Relaxed point defects in Sr7MgBe13As14 (P3)

Each is one defect in a periodic cell, named by the atoms that it adds and removes. Nearby atoms may have rearranged, and its site needn't be the most stable one. Unless it was free, the lattice is the bulk crystal's, which may come from another functional.

One interstitial Sr atom (As28Be26Mg2Sr15, charge +2), relaxed in r2SCAN:
71
Lattice="10.5374 0 0 5.2687 9.1256 0 0 0 14.2391" pbc="T T T"
As 10.535 0.005 1.917
As 6.87 1.205 2.044
As 2.872 2.566 2.048
As 9.882 3.929 2.04
As 6.033 5.355 2.047
As 12.722 6.601 2.042
As 8.995 7.715 2.04
Be 4.413 0.551 2.69
Be 11.236 2.148 2.691
Be 7.864 3.476 2.69
Be 3.589 5.051 2.678
Be 10.542 6.07 2.74
Be 6.798 7.446 2.691
Be 13.604 8.634 2.698
Sr 5.269 3.038 3.498
Mg 0.002 0.004 4.418
Be 6.886 1.052 4.446
Be 2.728 2.659 4.433
Be 9.834 4.004 4.398
Be 6.144 5.457 4.437
Be 12.677 6.531 4.398
Be 9.077 7.732 4.403
As 4.492 0.754 5.039
As 7.646 3.488 5.034
As 3.706 4.874 5.041
As 11.25 2.326 5.102
As 10.536 6.079 5.053
As 6.936 7.356 5.108
As 13.442 8.564 5.107
Sr 2.287 0.458 7.169
Sr 9.002 1.741 7.166
Sr 5.27 3.037 7.188
Sr 12.033 4.38 7.201
Sr 8.313 5.636 7.197
Sr 4.537 6.917 7.176
Sr 11.26 8.218 7.201
As 5.267 9.12 9.036
As 6.756 1.291 9.192
As 3.018 2.615 9.194
As 9.784 3.895 9.209
As 6.033 5.189 9.194
As 12.802 6.513 9.214
As 9.027 7.817 9.21
Be 4.518 0.858 9.825
Be 11.314 2.187 9.805
Be 7.541 3.444 9.823
Be 3.788 4.768 9.826
Be 10.55 6.066 9.838
Be 6.805 7.345 9.814
Be 13.533 8.673 9.808
Mg 10.536 0.008 11.512
Be 6.704 1.306 11.524
Be 3.023 2.684 11.524
Be 9.777 3.962 11.524
Be 6.048 5.18 11.526
Be 12.746 6.516 11.53
Be 9.054 7.817 11.525
As 4.485 0.893 12.142
As 7.528 3.442 12.139
As 3.801 4.81 12.143
As 10.533 6.09 12.149
As 11.357 2.336 12.157
As 6.882 7.264 12.167
As 13.378 8.669 12.161
Sr 5.268 3.047 14.134
Sr 2.277 0.416 14.165
Sr 9.046 1.767 14.157
Sr 12.08 4.406 14.186
Sr 8.303 5.588 14.187
Sr 4.491 6.955 14.162
Sr 11.212 8.257 14.18

One interstitial Sr atom (As28Be26Mg2Sr15, charge +1, atomic moments summing to 0.3 μB), loosely relaxed in r2SCAN:
71
Lattice="10.5374 0 0 5.2687 9.1256 0 0 0 14.2391" pbc="T T T"
As 10.532 0.016 1.93
As 9.878 3.918 2.043
As 12.721 6.6 2.043
As 8.996 7.701 2.042
As 6.863 1.171 2.055
As 2.878 2.559 2.063
As 6.019 5.39 2.059
Be 4.455 0.513 2.693
Be 11.237 2.152 2.682
Be 7.845 3.456 2.684
Be 3.629 5.112 2.686
Be 10.536 6.05 2.731
Be 6.795 7.458 2.694
Be 13.587 8.627 2.7
Sr 5.269 3.038 3.497
Mg 10.538 0.015 4.419
Be 6.847 0.995 4.435
Be 2.741 2.683 4.424
Be 9.833 4 4.399
Be 6.118 5.493 4.431
Be 12.691 6.53 4.396
Be 9.086 7.723 4.401
As 4.498 0.725 5.03
As 7.64 3.505 5.019
As 3.713 4.901 5.034
As 10.542 6.068 5.045
As 11.255 2.335 5.097
As 6.94 7.372 5.11
As 13.441 8.559 5.108
Sr 8.989 1.737 7.134
Sr 2.294 0.469 7.151
Sr 5.266 3.028 7.154
Sr 12.039 4.377 7.184
Sr 8.313 5.634 7.173
Sr 4.539 6.929 7.164
Sr 11.255 8.219 7.186
As 10.531 0.005 9.034
As 6.75 1.29 9.185
As 3.015 2.617 9.193
As 9.779 3.894 9.201
As 6.028 5.189 9.189
As 12.798 6.515 9.214
As 9.021 7.815 9.208
Be 4.512 0.857 9.822
Be 11.307 2.188 9.804
Be 7.535 3.442 9.814
Be 3.784 4.769 9.823
Be 10.541 6.064 9.837
Be 6.798 7.346 9.811
Be 13.529 8.677 9.807
Mg 10.541 0.01 11.519
Be 6.706 1.306 11.524
Be 3.028 2.685 11.532
Be 9.784 3.96 11.524
Be 6.054 5.181 11.529
Be 12.752 6.514 11.534
Be 9.062 7.817 11.531
As 4.489 0.895 12.145
As 7.531 3.439 12.137
As 3.808 4.81 12.149
As 11.361 2.339 12.164
As 10.538 6.084 12.151
As 6.889 7.265 12.171
As 13.378 8.669 12.164
Sr 2.29 0.424 14.195
Sr 9.034 1.764 14.177
Sr 5.271 3.039 14.169
Sr 12.085 4.399 14.217
Sr 8.302 5.578 14.208
Sr 4.492 6.964 14.178
Sr 11.209 8.257 14.195

One interstitial Mg atom (As28Be26Mg3Sr14, charge +2), loosely relaxed in r2SCAN:
71
Lattice="10.5374 0 0 5.2687 9.1256 0 0 0 14.2391" pbc="T T T"
Sr 11.242 8.272 0.002
As 15.785 9.095 1.923
As 6.763 1.307 2.096
As 3.016 2.618 2.1
As 9.801 3.911 2.107
As 6.081 5.207 2.059
As 12.79 6.537 2.11
As 9 7.867 2.072
Be 11.268 2.037 2.635
Be 3.957 4.794 2.686
Be 10.44 6.216 2.682
Be 6.807 7.353 2.72
Be 4.554 0.859 2.769
Be 7.521 3.435 2.766
Be 13.519 8.722 2.755
Mg 12.06 4.372 3.564
Be 6.707 1.309 4.423
Be 6.068 5.189 4.389
Be 9.035 7.822 4.396
Mg 5.275 9.089 4.424
Be 3.126 2.53 4.486
Be 9.615 3.938 4.476
Be 12.782 6.668 4.492
As 3.793 4.789 5.043
As 4.52 0.836 5.082
As 11.349 2.319 5.069
As 7.484 3.443 5.076
As 10.533 6.08 5.057
As 6.899 7.249 5.083
As 13.392 8.709 5.121
Sr 2.308 0.428 7.174
Sr 9.013 1.765 7.185
Sr 5.253 3.013 7.2
Sr 12.057 4.361 7.249
Sr 8.291 5.612 7.222
Sr 4.518 6.923 7.171
Sr 11.25 8.242 7.236
As 15.8 9.12 9.044
As 6.764 1.291 9.226
As 3.009 2.594 9.219
As 9.79 3.9 9.23
As 6.02 5.19 9.217
As 12.799 6.511 9.23
As 9.027 7.805 9.232
Be 11.312 2.179 9.822
Be 3.783 4.756 9.848
Be 6.797 7.342 9.828
Be 13.534 8.672 9.83
Be 4.519 0.852 9.854
Be 7.539 3.446 9.851
Be 10.553 6.064 9.86
Mg 10.532 0.011 11.531
Be 3.021 2.679 11.549
Be 6.05 5.183 11.549
Be 6.712 1.312 11.553
Be 9.777 3.974 11.556
Be 12.753 6.511 11.558
Be 9.068 7.827 11.556
As 4.494 0.896 12.168
As 11.343 2.337 12.186
As 7.536 3.458 12.166
As 3.801 4.8 12.166
As 10.543 6.1 12.181
As 6.889 7.276 12.187
As 13.384 8.659 12.194
Sr 2.272 0.463 14.184
Sr 9.021 1.753 14.199
Sr 5.273 3.04 14.207
Sr 12.069 4.39 14.201
Sr 8.32 5.614 14.227
Sr 4.521 6.933 14.191

One interstitial Mg atom (As28Be26Mg3Sr14, charge +1, atomic moments summing to 0.3 μB), loosely relaxed in r2SCAN:
71
Lattice="10.5374 0 0 5.2687 9.1256 0 0 0 14.2391" pbc="T T T"
Sr 8.319 5.605 0.006
Sr 11.259 8.262 0.018
As 5.261 9.094 1.923
As 6.778 1.31 2.101
As 3.036 2.608 2.109
As 9.813 3.91 2.111
As 6.085 5.213 2.069
As 12.801 6.551 2.123
As 9.008 7.865 2.08
Be 11.276 2.023 2.636
Be 3.948 4.787 2.682
Be 10.434 6.21 2.673
Be 6.8 7.359 2.719
Be 13.515 8.73 2.749
Be 4.555 0.849 2.76
Be 7.52 3.44 2.757
Mg 12.065 4.373 3.563
Be 6.705 1.314 4.425
Be 6.062 5.193 4.396
Be 9.036 7.818 4.401
Mg 5.269 9.089 4.43
Be 3.13 2.524 4.491
Be 9.621 3.94 4.474
Be 12.779 6.681 4.494
As 3.781 4.788 5.038
As 4.512 0.828 5.076
As 11.341 2.315 5.063
As 7.475 3.446 5.067
As 10.519 6.078 5.051
As 6.89 7.246 5.082
As 13.381 8.718 5.116
Sr 4.506 6.908 7.146
Sr 2.282 0.425 7.154
Sr 9.006 1.759 7.16
Sr 5.257 3.042 7.17
Sr 12.064 4.369 7.217
Sr 8.269 5.611 7.201
Sr 11.262 8.235 7.213
As 15.791 9.121 9.049
As 6.757 1.294 9.224
As 3.003 2.593 9.216
As 9.783 3.902 9.228
As 6.01 5.194 9.215
As 12.795 6.51 9.23
As 9.018 7.803 9.231
Be 11.303 2.18 9.822
Be 7.528 3.449 9.848
Be 3.775 4.755 9.844
Be 6.787 7.342 9.829
Be 13.524 8.672 9.832
Be 4.511 0.85 9.85
Be 10.545 6.065 9.859
Mg 10.54 0.012 11.542
Be 6.722 1.311 11.559
Be 3.032 2.675 11.555
Be 9.785 3.974 11.562
Be 6.059 5.182 11.554
Be 12.764 6.508 11.563
Be 9.076 7.823 11.565
As 4.503 0.891 12.171
As 11.353 2.345 12.191
As 7.544 3.455 12.168
As 3.808 4.797 12.169
As 10.553 6.096 12.184
As 6.897 7.272 12.192
As 13.389 8.658 12.199
Sr 2.27 0.454 14.198
Sr 9.023 1.754 14.219
Sr 5.293 3.052 14.219
Sr 12.078 4.409 14.228
Sr 4.524 6.935 14.204

One interstitial Be atom (As28Be27Mg2Sr14, charge +2), loosely relaxed in r2SCAN:
71
Lattice="10.5374 0 0 5.2687 9.1256 0 0 0 14.2391" pbc="T T T"
Sr 11.255 8.234 0.008
As 5.248 9.077 1.915
As 6.764 1.252 2.087
As 3.018 2.569 2.068
As 9.788 3.874 2.076
As 6.036 5.165 2.06
As 9.01 7.791 2.067
As 12.769 6.42 2.16
Be 11.3 2.129 2.618
Be 4.543 0.814 2.727
Be 7.519 3.402 2.731
Be 3.858 4.695 2.675
Be 10.464 6.063 2.676
Be 6.793 7.325 2.701
Be 13.533 8.677 2.763
Be 12.128 4.54 3.975
Be 6.074 5.232 4.348
Mg 0.037 0.042 4.403
Be 6.709 1.345 4.405
Be 3.099 2.617 4.394
Be 9.658 4 4.391
Be 9.044 7.868 4.358
Be 12.795 6.686 4.485
As 11.379 2.458 5.005
As 7.492 3.49 5.049
As 3.741 4.82 5.048
As 4.513 0.884 5.053
As 10.565 6.082 5.06
As 6.907 7.292 5.076
As 13.414 8.743 5.117
Sr 2.301 0.445 7.159
Sr 9.009 1.791 7.166
Sr 5.266 3.047 7.178
Sr 8.271 5.631 7.208
Sr 4.532 6.953 7.166
Sr 11.262 8.27 7.219
Sr 12.067 4.391 7.29
As 10.532 0.021 9.035
As 6.764 1.311 9.211
As 3.016 2.609 9.225
As 9.787 3.918 9.235
As 6.021 5.207 9.206
As 12.804 6.538 9.231
As 9.026 7.822 9.217
Be 11.312 2.189 9.832
Be 7.535 3.461 9.849
Be 6.801 7.354 9.821
Be 13.531 8.695 9.825
Be 4.521 0.863 9.853
Be 3.789 4.776 9.855
Be 10.553 6.085 9.863
Be 6.709 1.285 11.549
Be 6.045 5.157 11.545
Mg 5.262 9.114 11.529
Be 3.02 2.653 11.56
Be 9.774 3.948 11.563
Be 12.749 6.484 11.563
Be 9.064 7.799 11.553
As 4.494 0.862 12.168
As 11.342 2.313 12.19
As 7.531 3.428 12.159
As 3.797 4.775 12.169
As 10.539 6.071 12.182
As 6.883 7.248 12.179
As 13.381 8.635 12.193
Sr 2.27 0.419 14.189
Sr 9.003 1.735 14.197
Sr 5.288 3.019 14.202
Sr 12.063 4.349 14.228
Sr 8.283 5.582 14.223
Sr 4.515 6.89 14.198

One interstitial Be atom (As28Be27Mg2Sr14, charge +1, atomic moments summing to 0.3 μB), loosely relaxed in r2SCAN:
71
Lattice="10.5374 0 0 5.2687 9.1256 0 0 0 14.2391" pbc="T T T"
Sr 12.072 4.364 0.037
Sr 8.297 5.595 0.011
Sr 11.243 8.235 0.029
As 5.266 9.095 1.929
As 6.772 1.272 2.083
As 3.035 2.564 2.083
As 9.782 3.872 2.077
As 6.024 5.185 2.066
As 9.018 7.787 2.08
As 12.777 6.476 2.157
Be 11.308 2.14 2.641
Be 4.544 0.805 2.713
Be 7.511 3.414 2.716
Be 3.828 4.702 2.681
Be 10.47 6.043 2.669
Be 6.783 7.338 2.703
Be 13.533 8.716 2.74
Be 12.132 4.565 3.899
Mg 0.029 0.026 4.419
Be 6.704 1.33 4.404
Be 3.083 2.626 4.407
Be 9.695 3.977 4.391
Be 6.07 5.217 4.359
Be 9.045 7.852 4.373
Be 12.794 6.698 4.476
As 4.498 0.869 5.041
As 11.372 2.411 5.025
As 7.501 3.468 5.037
As 3.74 4.813 5.049
As 10.56 6.075 5.05
As 6.897 7.269 5.076
As 13.4 8.739 5.107
Sr 2.301 0.45 7.14
Sr 9.008 1.788 7.144
Sr 5.257 3.031 7.149
Sr 4.518 6.952 7.146
Sr 8.288 5.623 7.188
Sr 11.251 8.264 7.198
Sr 12.059 4.38 7.256
As 10.532 0.018 9.046
As 6.763 1.309 9.207
As 3.015 2.608 9.218
As 9.784 3.913 9.23
As 6.013 5.206 9.203
As 12.797 6.536 9.228
As 9.022 7.816 9.219
Be 4.52 0.86 9.847
Be 11.311 2.19 9.832
Be 7.53 3.462 9.842
Be 6.797 7.352 9.822
Be 13.53 8.693 9.824
Be 3.783 4.775 9.852
Be 10.546 6.08 9.865
Be 6.715 1.287 11.549
Be 6.047 5.161 11.55
Mg 5.268 9.119 11.541
Be 3.028 2.656 11.558
Be 9.779 3.949 11.564
Be 12.753 6.485 11.565
Be 9.069 7.8 11.559
As 4.501 0.865 12.165
As 11.353 2.323 12.197
As 7.534 3.431 12.158
As 3.799 4.779 12.175
As 10.544 6.069 12.189
As 6.888 7.251 12.187
As 13.384 8.637 12.193
Sr 2.29 0.423 14.211
Sr 9.012 1.727 14.218
Sr 5.282 3.007 14.222
Sr 4.511 6.916 14.221

As in place of one Sr atom (As29Be26Mg2Sr13, charge +1), loosely relaxed in r2SCAN:
70
Lattice="10.5374 0 0 5.2687 9.1256 0 0 0 14.2391" pbc="T T T"
Sr 2.258 0.453 0.02
Sr 9.012 1.756 0.014
Sr 5.264 3.148 0.002
Sr 12.151 4.457 0.015
Sr 8.275 5.646 0.092
Sr 11.291 8.241 0.101
As 5.132 8.761 1.626
As 6.754 1.3 2.072
As 3.051 2.643 2.071
As 9.799 3.951 2.082
As 6.032 5.161 2.097
As 12.779 6.478 2.12
As 9.014 7.825 2.101
Be 13.442 8.58 2.64
Be 4.522 0.855 2.724
Be 7.516 3.436 2.737
Be 3.814 4.821 2.711
Be 10.572 6.104 2.746
Be 6.798 7.229 2.663
Be 11.48 2.659 2.823
Mg 15.784 9.101 4.217
Be 6.714 1.287 4.405
Be 3.058 2.654 4.418
Be 9.722 3.974 4.423
Be 6.038 5.153 4.412
Be 12.723 6.479 4.418
Be 9.05 7.797 4.426
As 4.5 0.863 5.043
As 11.329 2.308 5.015
As 6.859 7.276 5.031
As 13.405 8.647 5.032
As 7.514 3.43 5.063
As 3.786 4.762 5.05
As 10.516 6.062 5.079
Sr 2.257 0.414 7.073
Sr 9.003 1.722 7.089
Sr 5.266 3.014 7.122
Sr 12.056 4.342 7.133
Sr 8.286 5.604 7.131
Sr 4.496 6.893 7.06
Sr 11.232 8.224 7.141
As 5.251 9.086 9.024
As 3.013 2.556 9.16
As 9.792 3.88 9.187
As 6.015 5.172 9.174
As 12.778 6.484 9.188
As 6.789 1.241 9.273
As 8.959 7.782 9.293
Be 11.329 2.2 9.813
Be 7.561 3.448 9.839
Be 3.77 4.716 9.809
Be 6.675 7.319 9.796
Be 13.594 8.582 9.788
Be 4.498 0.843 9.857
Be 10.539 6.03 9.85
Mg 10.555 0.092 11.503
Be 6.652 1.515 11.53
Be 3.02 2.694 11.482
Be 9.765 3.989 11.516
Be 5.971 5.153 11.492
Be 12.761 6.433 11.509
Be 9.353 7.927 11.509
As 3.779 4.78 12.093
As 4.545 0.927 12.201
As 11.357 2.392 12.191
As 7.536 3.512 12.169
As 10.535 6.095 12.186
As 13.456 8.569 12.249
As 6.762 7.248 12.271
As 4.64 7.276 13.832

As in place of one Sr atom (As29Be26Mg2Sr13, charge +3), loosely relaxed in r2SCAN:
70
Lattice="10.5374 0 0 5.2687 9.1256 0 0 0 14.2391" pbc="T T T"
Sr 2.191 0.414 0.022
Sr 9.016 1.717 0.041
Sr 8.248 5.624 0.06
Sr 11.288 8.234 0.064
As 4.966 8.54 1.667
As 6.71 1.3 2.085
As 3.021 2.631 2.064
As 9.794 3.976 2.082
As 5.991 5.117 2.098
As 12.822 6.507 2.124
As 8.965 7.828 2.104
Be 6.643 7.197 2.687
Be 4.456 0.875 2.761
Be 7.418 3.433 2.785
Be 3.758 4.786 2.754
Be 10.388 6.118 2.784
Be 13.359 8.656 2.756
Be 11.465 2.697 2.872
Mg 0.025 0.02 4.184
Be 6.768 1.291 4.403
Be 3.109 2.642 4.399
Be 9.813 3.982 4.404
Be 6.133 5.147 4.39
Be 12.882 6.496 4.402
Be 9.124 7.828 4.405
As 11.372 2.333 5.046
As 10.582 6.095 5.038
As 6.9 7.288 5.01
As 4.538 0.878 5.052
As 7.576 3.441 5.065
As 3.833 4.762 5.053
As 13.438 8.665 5.071
Sr 2.28 0.438 7.096
Sr 9.016 1.746 7.139
Sr 4.531 6.914 7.089
Sr 5.299 3.032 7.158
Sr 12.08 4.36 7.176
Sr 8.306 5.622 7.16
Sr 11.245 8.247 7.177
As 5.275 9.107 9.019
As 3.037 2.589 9.208
As 9.808 3.894 9.2
As 6.045 5.19 9.16
As 12.799 6.499 9.172
As 6.803 1.259 9.279
As 8.988 7.802 9.274
Be 11.338 2.211 9.822
Be 7.576 3.459 9.841
Be 3.809 4.779 9.795
Be 10.556 6.04 9.845
Be 6.7 7.34 9.8
Be 13.601 8.596 9.798
Be 4.515 0.858 9.854
Mg 10.539 0.098 11.489
Be 6.587 1.549 11.502
Be 2.98 2.615 11.503
Be 9.757 3.979 11.519
Be 6.006 5.12 11.454
Be 12.708 6.443 11.465
Be 9.403 7.928 11.46
As 3.775 4.788 12.094
As 4.509 0.908 12.219
As 11.335 2.381 12.218
As 7.534 3.488 12.177
As 10.517 6.089 12.188
As 6.745 7.232 12.218
As 13.432 8.564 12.209
As 4.556 7.065 13.535
Sr 5.255 3.119 14.224
Sr 12.152 4.464 14.233

As in place of one Sr atom (As29Be26Mg2Sr13, charge -1), loosely relaxed in r2SCAN:
70
Lattice="10.5374 0 0 5.2687 9.1256 0 0 0 14.2391" pbc="T T T"
As 4.921 2.092 0.802
As 15.791 9.122 1.879
As 9.822 3.92 2.053
As 6.019 5.223 2.123
As 12.784 6.561 2.064
As 9.009 7.718 2.096
As 6.872 1.412 2.175
As 2.986 2.803 2.177
Be 4.504 0.677 2.694
Be 11.209 2.133 2.676
Be 7.582 3.57 2.75
Be 10.565 6.052 2.718
Be 6.794 7.292 2.743
Be 13.58 8.592 2.682
Be 3.816 4.905 2.753
Mg 10.543 0.015 4.387
Be 9.77 3.989 4.397
Be 6.047 5.24 4.418
Be 12.735 6.526 4.403
Be 9.042 7.8 4.42
Be 6.683 1.355 4.471
Be 3.061 2.717 4.47
As 4.486 0.905 5.01
As 11.353 2.356 5.016
As 10.534 6.1 5.048
As 13.38 8.689 5.031
As 7.532 3.486 5.062
As 3.797 4.847 5.081
As 6.888 7.309 5.109
Sr 2.29 0.46 7.113
Sr 9.021 1.775 7.11
Sr 5.274 3.071 7.136
Sr 12.061 4.407 7.148
Sr 4.519 6.956 7.141
Sr 11.243 8.276 7.137
Sr 8.293 5.628 7.16
As 10.539 0.025 9.042
As 6.776 1.312 9.141
As 3.003 2.63 9.148
As 9.019 7.804 9.142
As 9.807 3.922 9.186
As 6.023 5.225 9.179
As 12.788 6.551 9.182
Be 4.513 0.85 9.755
Be 11.329 2.208 9.809
Be 7.555 3.468 9.835
Be 3.773 4.799 9.838
Be 10.553 6.089 9.837
Be 6.81 7.353 9.809
Be 13.518 8.704 9.807
Mg 10.532 0.003 11.546
Be 6.676 1.32 11.521
Be 3.046 2.67 11.524
Be 9.717 3.958 11.527
Be 6.02 5.139 11.544
Be 12.763 6.47 11.533
Be 9.061 7.831 11.494
As 4.473 0.877 12.002
As 7.481 3.429 12.115
As 3.804 4.768 12.122
As 11.343 2.343 12.173
As 10.517 6.091 12.16
As 6.893 7.264 12.169
As 13.37 8.648 12.173
Sr 2.382 0.487 14.202
Sr 8.956 1.77 14.158
Sr 12.118 4.418 14.191
Sr 8.206 5.547 14.23
Sr 4.551 6.839 14.197
Sr 11.174 8.348 14.228

As in place of one Sr atom (As29Be26Mg2Sr13, charge -3), loosely relaxed in r2SCAN:
70
Lattice="10.5374 0 0 5.2687 9.1256 0 0 0 14.2391" pbc="T T T"
Sr 2.357 0.568 0.015
Sr 5.261 3.179 0.046
Sr 12.147 4.48 0.042
Sr 8.213 5.652 0.025
Sr 11.317 8.256 0.063
Be 6.587 7.417 1.798
As 10.458 0.124 2.059
As 6.743 1.343 2.088
As 2.995 2.677 2.13
As 9.777 3.934 2.082
As 12.804 6.577 2.145
As 8.965 7.847 2.103
As 6.017 5.227 2.221
Be 4.491 0.889 2.693
Be 11.28 2.217 2.738
Be 7.52 3.516 2.749
Be 3.791 4.857 2.729
Be 10.549 6.113 2.728
Be 13.53 8.723 2.722
Be 6.703 1.281 4.429
Be 9.756 3.934 4.418
Be 12.7 6.492 4.435
Be 8.96 7.77 4.432
Be 2.989 2.679 4.453
Be 6.08 5.196 4.487
Mg 5.319 9.034 4.484
As 4.464 0.857 5.034
As 11.328 2.313 5.129
As 7.53 3.407 5.089
As 3.763 4.793 5.085
As 10.496 6.057 5.076
As 13.367 8.643 5.115
As 6.892 7.227 5.283
Sr 2.263 0.409 7.14
Sr 8.999 1.725 7.125
Sr 5.227 3.013 7.076
Sr 4.489 6.915 7.143
Sr 11.206 8.235 7.138
Sr 12.037 4.377 7.166
Sr 8.308 5.556 7.201
As 10.485 0.002 9.105
As 6.707 1.31 9.143
As 5.968 5.153 9.136
As 2.973 2.576 9.179
As 9.768 3.879 9.247
As 12.742 6.51 9.2
As 9.001 7.803 9.223
Be 6.692 7.348 9.708
Be 4.488 0.865 9.848
Be 7.496 3.432 9.842
Be 3.736 4.721 9.85
Be 13.464 8.7 9.832
Be 11.291 2.151 9.858
Be 10.529 6.063 9.876
Be 6.707 1.261 11.501
Be 3.045 2.732 11.522
Be 6.076 5.042 11.472
Be 9.8 3.951 11.58
Be 12.814 6.512 11.566
Be 9.191 7.833 11.557
Mg 5.279 9.001 11.706
As 7.061 7.065 11.923
As 3.849 4.824 12.123
As 13.305 8.667 12.096
As 4.518 0.914 12.162
As 11.377 2.349 12.189
As 7.552 3.377 12.157
As 10.585 6.084 12.203
As 5.62 7.613 13.926
Sr 9.068 1.61 14.179

As in place of one Sr atom (As29Be26Mg2Sr13, charge -2, atomic moments summing to 0.5 μB), loosely relaxed in r2SCAN:
70
Lattice="10.5374 0 0 5.2687 9.1256 0 0 0 14.2391" pbc="T T T"
Sr 2.333 0.52 0.003
Sr 5.256 3.196 0.041
Sr 12.139 4.47 0.04
Sr 8.255 5.641 0.035
Sr 11.328 8.248 0.069
Be 6.655 7.377 1.896
As 10.464 0.094 1.968
As 6.735 1.336 2.087
As 2.999 2.656 2.107
As 9.783 3.923 2.085
As 12.805 6.559 2.135
As 8.977 7.835 2.108
As 6.017 5.202 2.227
Be 4.487 0.884 2.702
Be 11.302 2.23 2.71
Be 3.782 4.841 2.733
Be 10.555 6.1 2.736
Be 13.51 8.703 2.698
Be 7.529 3.492 2.755
Be 6.704 1.283 4.428
Be 3 2.668 4.441
Be 9.755 3.934 4.42
Be 12.707 6.486 4.428
Be 8.975 7.766 4.444
Mg 5.327 9.013 4.429
Be 6.074 5.19 4.506
As 4.471 0.858 5.037
As 11.328 2.295 5.081
As 7.531 3.411 5.089
As 3.764 4.783 5.08
As 10.504 6.052 5.076
As 13.381 8.641 5.082
As 6.898 7.223 5.268
Sr 2.248 0.409 7.128
Sr 9.003 1.719 7.108
Sr 5.235 3.034 7.09
Sr 4.484 6.917 7.128
Sr 11.223 8.227 7.133
Sr 12.036 4.362 7.156
Sr 8.31 5.56 7.205
As 10.481 0.001 9.081
As 6.711 1.311 9.148
As 2.976 2.577 9.192
As 9.772 3.872 9.245
As 5.973 5.171 9.164
As 12.741 6.51 9.196
As 8.991 7.804 9.253
Be 6.682 7.364 9.705
Be 7.502 3.439 9.836
Be 13.459 8.697 9.827
Be 4.49 0.869 9.854
Be 11.293 2.147 9.854
Be 3.731 4.734 9.853
Be 10.534 6.053 9.873
Be 6.709 1.302 11.499
Be 3.036 2.73 11.528
Be 6.047 5.108 11.49
Be 9.789 3.958 11.573
Be 12.801 6.534 11.559
Be 9.23 7.868 11.574
Mg 5.238 9.028 11.647
As 7.056 7.191 11.977
As 3.822 4.852 12.132
As 13.311 8.694 12.111
As 4.529 0.935 12.182
As 11.362 2.327 12.204
As 7.537 3.44 12.155
As 10.586 6.092 12.202
As 5.589 7.423 14.024
Sr 9.016 1.683 14.19

As in place of one Mg atom (As29Be26MgSr14, charge +1), relaxed in r2SCAN:
70
Lattice="10.5374 0 0 5.2687 9.1256 0 0 0 14.2391" pbc="T T T"
Sr 2.274 0.438 0.002
Sr 9.007 1.758 0.005
Sr 4.514 6.927 0.001
As 6.737 1.295 2.05
As 6.025 5.17 2.047
As 3.017 2.621 2.056
As 9.78 3.929 2.068
As 12.776 6.507 2.058
As 9.027 7.808 2.062
As 15.783 9.121 2.069
Be 4.503 0.859 2.698
Be 11.335 2.309 2.674
Be 7.537 3.437 2.698
Be 3.789 4.769 2.7
Be 10.538 6.086 2.709
Be 6.863 7.24 2.682
Be 13.418 8.651 2.658
Be 6.713 1.339 4.365
Be 3.073 2.685 4.372
Be 9.722 4.038 4.382
Be 6.012 5.111 4.365
Be 12.78 6.468 4.366
Be 9.115 7.837 4.38
As 10.541 0.025 4.53
As 4.502 0.893 5.024
As 11.332 2.455 5.022
As 7.523 3.448 5.023
As 3.788 4.79 5.026
As 10.561 6.147 5.048
As 6.941 7.165 5.014
As 13.327 8.638 5.022
Sr 2.292 0.446 7.089
Sr 8.996 1.778 7.122
Sr 5.273 3.038 7.124
Sr 4.523 6.909 7.115
Sr 12.065 4.408 7.183
Sr 8.322 5.608 7.186
Sr 11.235 8.268 7.196
As 10.535 0 9.016
As 6.764 1.307 9.198
As 3.014 2.611 9.19
As 9.795 3.902 9.208
As 6.027 5.201 9.195
As 12.801 6.531 9.208
As 9.017 7.822 9.203
Be 4.515 0.867 9.83
Be 11.321 2.188 9.806
Be 7.541 3.453 9.835
Be 3.785 4.773 9.832
Be 10.551 6.076 9.84
Be 6.8 7.349 9.81
Be 13.529 8.687 9.809
Mg 10.534 0.007 11.518
Be 6.707 1.304 11.541
Be 3.019 2.677 11.535
Be 9.769 3.961 11.542
Be 6.043 5.18 11.539
Be 12.751 6.512 11.545
Be 9.056 7.821 11.541
As 4.482 0.884 12.151
As 11.344 2.335 12.181
As 7.53 3.443 12.153
As 3.793 4.808 12.154
As 10.534 6.088 12.156
As 6.88 7.273 12.184
As 13.39 8.662 12.185
Sr 5.265 3.035 14.197
Sr 12.061 4.397 14.232
Sr 8.302 5.614 14.23
Sr 11.234 8.248 14.232
